Relaxed structures from a DFT study of C on Si's site next to interstitial O in Si (Fd-3m)

They can include metastable forms, forms that only their symmetry keeps from distorting, and reference structures, such as a clean host or a free molecule. Many lattices were held, and may come from another functional. Learned potentials proposed many of the starting structures, and made any amorphous part.

A supercell with the defect (1 C, 1 O and 215 Si atoms), relaxed in r2SCAN:
217
Lattice="16.3327 0 0 0 0 16.3327 0 -16.3327 0" pbc="T T T"
Si 0.672 -15.661 0.671
Si 6.098 -15.655 0.675
Si 11.555 -15.637 0.707
Si 3.388 -12.938 0.672
Si 8.839 -12.925 0.689
Si 14.291 -12.884 0.726
Si 0.675 -10.225 0.66
Si 6.12 -10.208 0.68
Si 11.567 -10.19 0.693
Si 3.401 -7.487 0.677
Si 8.847 -7.479 0.681
Si 14.297 -7.469 0.661
Si 0.678 -4.759 0.672
Si 6.127 -4.761 0.677
Si 11.581 -4.758 0.669
Si 3.397 -2.041 0.675
Si 8.828 -2.034 0.699
Si 14.288 -2.039 0.682
Si 4.754 -14.291 2.043
Si 15.651 -14.292 2.042
Si 2.036 -11.572 2.037
Si 7.481 -11.565 2.046
Si 4.762 -8.846 2.04
Si 10.204 -8.836 2.049
Si 15.652 -8.849 2.034
Si 2.04 -6.123 2.035
Si 7.487 -6.12 2.041
Si 12.933 -6.124 2.038
Si 4.764 -3.398 2.037
Si 10.213 -3.398 2.037
Si 15.652 -3.402 2.04
Si 2.038 -0.68 2.039
Si 12.929 -0.677 2.045
Si 10.196 -14.282 2.066
Si 12.926 -11.539 2.074
Si 7.467 -0.674 2.06
Si 3.397 -15.655 3.406
Si 8.852 -15.655 3.43
Si 14.293 -15.654 3.407
Si 0.679 -12.935 3.404
Si 6.123 -12.933 3.404
Si 11.571 -12.926 3.422
Si 3.401 -10.21 3.399
Si 8.847 -10.208 3.407
Si 14.299 -10.208 3.43
Si 0.681 -7.481 3.404
Si 6.126 -7.486 3.401
Si 11.572 -7.483 3.407
Si 3.404 -4.764 3.397
Si 8.85 -4.761 3.4
Si 14.293 -4.766 3.403
Si 0.68 -2.042 3.402
Si 6.108 -2.039 3.419
Si 11.571 -2.041 3.407
Si 2.041 -14.29 4.764
Si 7.485 -14.291 4.774
Si 12.937 -14.296 4.777
Si 4.764 -11.569 4.764
Si 10.207 -11.567 4.775
Si 15.651 -11.601 4.792
Si 12.931 -8.851 4.77
Si 2.04 -8.85 4.761
Si 7.487 -8.845 4.765
Si 4.766 -6.125 4.761
Si 10.209 -6.121 4.766
Si 15.659 -6.11 4.778
Si 2.046 -3.402 4.76
Si 7.49 -3.398 4.763
Si 12.932 -3.406 4.762
Si 4.743 -0.681 4.784
Si 10.238 -0.68 4.795
Si 15.655 -0.683 4.768
Si 0.685 -15.653 6.127
Si 6.121 -15.655 6.131
Si 3.403 -12.932 6.124
Si 8.855 -12.938 6.139
Si 0.683 -10.218 6.124
Si 6.128 -10.21 6.127
Si 11.577 -10.219 6.14
Si 3.405 -7.488 6.123
Si 8.851 -7.487 6.127
Si 14.3 -7.499 6.116
Si 6.13 -4.764 6.123
Si 11.571 -4.762 6.128
Si 0.691 -4.735 6.147
Si 14.297 -2.055 6.125
Si 3.379 -2.048 6.148
Si 8.852 -2.041 6.131
Si 11.622 -15.662 6.174
Si 14.299 -12.984 6.177
Si 4.763 -14.29 7.486
Si 10.227 -14.303 7.498
Si 2.042 -11.576 7.486
Si 7.49 -11.572 7.492
Si 12.936 -11.594 7.502
Si 15.655 -8.86 7.483
Si 4.766 -8.85 7.487
Si 10.213 -8.848 7.492
Si 2.045 -6.125 7.483
Si 7.492 -6.123 7.488
Si 12.935 -6.149 7.459
Si 4.768 -3.402 7.482
Si 10.218 -3.393 7.496
Si 15.672 -3.353 7.522
Si 2.017 -0.677 7.51
Si 7.488 -0.68 7.49
Si 13.013 -0.695 7.55
Si 15.659 -14.372 7.561
Si 3.4 -15.653 8.842
Si 0.681 -12.945 8.845
Si 6.123 -12.935 8.848
Si 3.403 -10.218 8.845
Si 0.69 -7.503 8.837
Si 6.124 -7.482 8.846
Si 11.576 -7.483 8.849
Si 8.855 -4.759 8.85
Si 14.319 -4.807 8.789
Si 3.38 -4.735 8.836
Si 6.125 -2.042 8.848
Si 8.856 -15.661 8.855
Si 11.629 -13.002 8.87
Si 8.867 -10.225 8.852
Si 14.295 -10.221 8.851
Si 11.595 -2.036 8.856
Si 14.511 -15.886 9.037
Si 0.572 -1.875 8.956
Si 13.046 -3.385 10.124
C 15.761 -0.746 10.099
Si 1.966 -14.372 10.201
Si 13.006 -14.402 10.243
Si 7.486 -14.292 10.209
Si 4.735 -11.601 10.209
Si 10.24 -11.602 10.209
Si 15.648 -11.591 10.212
Si 2.044 -8.86 10.205
Si 12.935 -8.85 10.206
Si 7.493 -8.849 10.208
Si 4.75 -6.11 10.201
Si 10.247 -6.087 10.212
Si 15.669 -6.14 10.191
Si 2.005 -3.354 10.188
Si 7.487 -3.402 10.208
Si 4.76 -0.683 10.205
Si 10.219 -0.677 10.23
Si 14.703 -2.002 11.157
Si 0.49 -15.886 11.349
Si 0.739 -4.808 11.541
Si 6.12 -15.653 11.567
Si 11.452 -15.546 11.612
Si 3.35 -12.984 11.561
Si 14.282 -12.951 11.579
Si 8.802 -12.884 11.569
Si 0.676 -10.221 11.565
Si 6.097 -10.208 11.561
Si 11.572 -10.212 11.569
Si 3.412 -7.5 11.56
Si 8.866 -7.469 11.563
Si 14.299 -7.487 11.561
Si 6.125 -4.766 11.567
Si 11.645 -4.703 11.554
Si 3.403 -2.055 11.563
Si 8.845 -2.039 11.572
O 13.818 -0.991 12.047
Si 15.737 -3.386 12.813
Si 1.977 -0.696 12.847
Si 15.617 -14.402 12.854
Si 4.749 -14.297 12.923
Si 2.025 -11.594 12.924
Si 12.928 -11.571 12.932
Si 7.454 -11.539 12.934
Si 4.758 -8.851 12.929
Si 15.654 -8.85 12.925
Si 10.212 -8.842 12.927
Si 2.069 -6.149 12.925
Si 7.489 -6.124 12.927
Si 12.944 -6.113 12.916
Si 4.766 -3.406 12.928
Si 10.227 -3.389 12.92
Si 7.482 -0.677 12.931
Si 10.124 -14.204 12.964
Si 12.736 -0.421 13.124
Si 3.353 -15.662 14.238
Si 0.658 -13.002 14.231
Si 14.306 -4.704 14.215
Si 8.82 -15.637 14.305
Si 6.105 -12.926 14.288
Si 11.548 -12.895 14.312
Si 3.387 -10.219 14.283
Si 8.834 -10.19 14.293
Si 14.291 -10.212 14.288
Si 0.679 -7.483 14.284
Si 6.12 -7.483 14.288
Si 11.578 -7.477 14.282
Si 3.4 -4.762 14.289
Si 8.859 -4.758 14.279
Si 0.671 -2.037 14.265
Si 6.12 -2.041 14.289
Si 11.532 -2.026 14.328
Si 14.247 -15.545 14.409
Si 2.029 -14.303 15.633
Si 15.651 -11.602 15.62
Si 2.036 -8.848 15.647
Si 12.933 -8.842 15.648
Si 10.212 -6.121 15.648
Si 15.648 -6.088 15.613
Si 2.031 -3.393 15.642
Si 7.491 -3.398 15.647
Si 12.94 -3.389 15.633
Si 4.732 -0.68 15.622
Si 15.63 -0.677 15.641
Si 7.462 -14.282 15.663
Si 12.896 -14.203 15.737
Si 4.752 -11.567 15.653
Si 10.192 -11.541 15.668
Si 7.478 -8.836 15.656
Si 4.762 -6.12 15.651
Si 10.179 -0.656 15.681
